Relaxed surfaces of Zr3Y4O12 (C2/m)

Miller indices refer to the conventional cell with roughly a = 12.3 Å, b = 6.1 Å, c = 7.3 Å, beta = 107.8°. A slab's termination, or an adsorbate's site, needn't be the most stable one. Unless it was free, the lattice is the bulk crystal's, which may come from another functional.

A (11-2) slab (48 O, 16 Y and 12 Zr atoms), relaxed in r2SCAN:
76
Lattice="6.8272 0 0 -0.4654 12.058 0 0 0 27.0901" pbc="T T F"
O 2.471 7.215 7.599
O 5.31 6.483 7.913
Zr 3.504 5.521 8.008
O 1.768 4.388 8.101
O 5.162 11.222 8.248
O 4.542 3.806 8.337
O 1.713 0.599 8.538
Y 5.709 8.44 8.902
Y 3.037 11.22 8.93
Y 6.51 4.77 8.968
Y 2.691 2.605 9.082
Zr 6.561 0.669 9.173
O 0.942 9.503 9.165
Zr 2.124 7.769 9.426
O 3.734 9.078 9.607
O 4.36 1.042 9.734
O 0.388 2.666 9.786
O 0.327 6.814 9.793
O 3.31 6.079 10.016
O -0.356 11.73 10.836
O 2.528 11.043 11.085
O 2.952 3.302 11.225
O 5.894 8.834 11.181
Zr 0.767 9.99 11.196
O 5.808 4.912 11.342
O 1.85 8.309 11.579
Y 3.609 0.978 11.943
Y 0.752 3.389 11.935
Zr 3.741 5.217 11.962
Y -0.036 6.881 12.046
Y 3.851 9.246 12.045
O 5.675 1.899 12.332
O 1.687 5.418 12.639
O 1.551 1.387 12.773
O 4.529 7.037 12.779
Zr 6.764 0.131 12.862
O 4.473 11.256 12.904
O 0.569 10.485 13.25
O 4.229 4.263 13.841
Zr 5.327 2.559 14.228
O 0.326 3.491 14.186
O 3.713 1.303 14.317
O 0.27 7.711 14.311
O 3.112 9.33 14.451
O 6.416 0.791 14.758
Y 0.947 5.502 15.045
Y 4.835 7.867 15.044
Y 1.655 1.712 15.147
Zr 1.058 9.531 15.128
Y 4.047 11.359 15.155
O 2.949 6.439 15.511
O 5.818 9.836 15.748
Zr 4.032 4.758 15.894
O 5.732 5.913 15.909
O 1.847 11.446 15.865
O 2.271 3.705 16.005
O 5.155 3.018 16.254
O 1.488 8.669 17.074
O 4.877 0.023 17.304
O 4.472 7.934 17.297
O 0.905 1.648 17.357
O 1.065 5.669 17.483
Zr 2.675 6.979 17.664
Zr 5.531 2.021 17.917
O 3.857 5.245 17.925
Y 2.574 0.085 18.008
Y 5.116 9.977 18.122
Y 1.762 3.528 18.16
Y 5.917 6.308 18.188
O 3.551 2.091 18.552
O 6.464 3.526 18.843
O 0.257 10.942 18.753
O 3.031 10.36 18.989
Zr 1.295 9.227 19.082
O 6.316 8.264 19.177
O 2.328 7.533 19.491

A (11-1) slab (36 O, 12 Y and 9 Zr atoms), relaxed in r2SCAN:
57
Lattice="6.8272 0 0 2.226 8.1951 0 0 0 27.6604" pbc="T T F"
O 3.007 1.924 7.119
O 6.236 3.567 7.515
Y 1.595 3.562 7.661
Zr 4.798 2.19 7.836
O 5.872 0.526 8.045
O 7.876 5.718 8.146
O 3.719 4.23 8.303
Y 5.627 5.684 8.579
O 3.889 7.196 8.863
Zr 8.666 7.221 9.261
O 1.645 2.798 9.754
O 4.465 2.063 9.896
Y 2.589 0.585 10.097
O 6.477 7.16 10.101
Zr 3.416 3.882 10.252
O 5.329 4.639 10.515
O 2.367 5.562 10.697
O 0.431 0.505 10.876
Y 6.45 2.617 11.022
Y 5.863 6.227 12.14
O 2.966 0.425 12.396
O 3.285 3.384 12.368
O 7.158 4.216 12.425
Zr 2.173 5.129 12.686
O 7.884 6.931 12.931
Y 0.763 0.205 13.112
O 5.798 1.867 13.128
O 3.804 6.276 13.126
Zr 3.745 1.849 13.83
O 1.693 1.831 14.532
Y 6.727 3.493 14.549
O 5.912 5.616 14.534
O 1.833 4.962 14.73
Zr 7.544 6.763 14.975
O 2.559 7.677 15.235
O 4.205 0.314 15.293
O 4.525 3.272 15.264
Y 3.853 5.666 15.52
Y 1.04 1.081 16.638
O 7.06 3.193 16.785
O 7.35 6.33 16.964
O 4.387 7.253 17.145
Zr 6.3 8.011 17.408
Y 4.902 3.113 17.564
O 3.239 4.732 17.56
O 3.026 1.635 17.765
O 5.845 0.9 17.906
Zr 7.877 4.672 18.4
O 5.827 4.697 18.797
Y 4.09 6.209 19.082
O 5.998 7.662 19.358
O 1.841 6.175 19.514
O 1.618 3.172 19.615
Zr 2.693 1.507 19.824
Y 5.895 0.136 20
O 1.254 0.131 20.146
O 4.483 1.773 20.542

A (110) slab (48 O, 16 Y and 12 Zr atoms), relaxed in r2SCAN:
76
Lattice="6.8272 0 0 3.0074 13.8469 0 0 0 26.1407" pbc="T T F"
O 5.468 9.061 7.673
O 4.635 12.356 7.73
O 3.953 3.002 8.175
O 3.524 6.662 8.269
O 8.549 13.441 8.269
O 2.652 10.101 8.442
Zr 4.587 10.577 8.556
Zr 5.322 7.371 8.737
Zr 3.642 13.769 8.748
Y 4.299 1.32 9.278
Y 3.338 4.576 9.354
Y 2.254 8.163 9.463
Y 8.142 11.539 9.464
O 2.21 0.695 9.791
O 7.047 7.597 9.815
O 6.03 10.913 9.99
O 1.354 4.084 10.101
O 6.445 1.275 10.217
O 5.199 5.705 10.246
O 4.448 8.436 10.234
O 3.369 12.401 10.251
O 7.387 13.136 10.83
O 2.455 6.439 10.851
O 3.805 2.823 11.085
O 8.55 9.829 11.099
Y 1.53 2.341 11.331
Y 7.274 5.601 11.354
Y 5.361 12.551 11.538
Y 6.425 9.269 11.594
Zr 4.224 6.756 11.726
Zr 9.074 13.814 11.713
O 1.107 0.346 12.463
O 6.556 3.539 12.499
O 6.022 7.323 12.53
O 4.714 10.521 12.591
Zr 4.525 3.085 13.003
O 3.974 5.149 12.996
O 8.946 12.11 13.02
O 5.025 0.994 13.12
O 3.169 7.955 13.145
Zr 2.618 10.019 13.138
O 2.429 2.583 13.55
O 7.948 5.781 13.611
O 7.415 9.566 13.642
O 6.036 12.759 13.677
Zr 2.919 6.348 14.414
Zr 7.904 13.137 14.427
Y 7.546 3.836 14.547
Y 1.782 0.553 14.603
Y 6.696 7.503 14.787
Y 5.613 10.764 14.809
O 5.421 3.276 15.041
O 3.338 10.281 15.055
O 4.688 6.665 15.29
O 9.591 13.815 15.311
O 3.774 0.704 15.89
O 2.695 4.668 15.907
O 1.944 7.399 15.895
O 7.526 11.83 15.924
O 5.789 9.02 16.039
O 1.113 2.192 16.151
O 6.924 5.508 16.326
O 4.934 12.409 16.35
Y 5.828 1.566 16.677
Y 4.89 4.941 16.678
Y 3.806 8.529 16.786
Y 2.844 11.785 16.863
Zr 1.821 5.734 17.403
Zr 6.509 13.183 17.393
Zr 2.556 2.527 17.584
O 4.491 3.004 17.699
O 3.619 6.442 17.872
O 8.429 13.51 17.872
O 3.19 10.103 17.966
O 2.509 0.748 18.41
O 1.675 4.043 18.468

A (31-1) slab (48 O, 16 Y and 12 Zr atoms), relaxed in r2SCAN:
76
Lattice="8.492 0 0 2.3749 9.0934 0 0 0 27.8065" pbc="T T F"
O 3.238 6.295 7.757
O 7.797 0.355 7.942
O 8.911 5.697 7.985
Zr 10.135 7.329 8.067
O 2.242 0.716 8.211
O 4.744 1.417 8.159
Y 2.877 2.722 8.268
Y 6.214 8.415 8.697
O 6.156 6.147 8.831
Zr 6.435 1.109 9.151
Zr 7.645 4.932 9.294
O 8.305 8.175 9.388
O 1.071 2.937 9.545
O 6.525 3.199 9.643
Y 4.104 6.102 9.817
O 2.43 7.615 9.844
Y 0.988 0.63 9.975
O 3.641 3.839 9.966
O 5.054 8.228 10.509
O 7.466 0.818 10.987
O 4.595 1.182 11.122
O 8.437 5.363 11.068
Zr 5.144 3.129 11.276
Y 9.31 7.597 11.412
Y 1.776 3.748 11.506
O 5.437 5.288 11.578
O 2.559 5.855 11.656
O 1.694 1.373 11.998
Zr 3.35 0 12.353
O 7.312 7.631 12.707
O 6.46 3.065 12.823
O 3.716 3.552 12.799
Zr 3.998 5.651 13.046
Y 8.108 1.593 13.11
Y 7.291 5.227 13.07
O 4.346 7.701 13.24
O 9.94 8.455 13.364
O 9.062 3.783 13.531
O 3.968 0.704 14.275
O 5.466 5.125 14.442
O 2.568 5.879 14.566
Y 4.922 2.894 14.697
Y 8.114 8.353 14.737
Zr 2.916 7.93 14.76
O 0.822 0.935 15.007
O 6.57 1.422 14.983
O 8.093 5.95 15.099
Zr 1.188 4.487 15.454
O 2.844 3.114 15.808
O 4.354 7.726 16.15
O 9.968 8.293 16.228
Y 2.763 0.739 16.301
Y 6.095 5.984 16.394
Zr 7.887 1.358 16.531
O 8.436 3.305 16.685
O 6.968 8.217 16.738
O 5.564 3.669 16.819
O 1.86 5.353 17.298
O 0.897 0.648 17.84
Y 3.55 3.857 17.831
O 4.483 5.965 17.962
Y 2.809 7.478 17.989
O 6.505 1.288 18.163
O 3.467 1.55 18.262
O 7.1 5.406 18.418
Zr 7.761 8.649 18.513
Zr 6.595 3.378 18.655
O 9.25 7.433 18.975
Y 9.192 5.166 19.11
Y 1.662 1.765 19.538
O 8.287 3.07 19.648
O 2.296 3.771 19.595
Zr 5.27 6.251 19.739
O 6.495 7.883 19.821
O 5.234 4.132 19.865
O 3.675 7.286 20.05
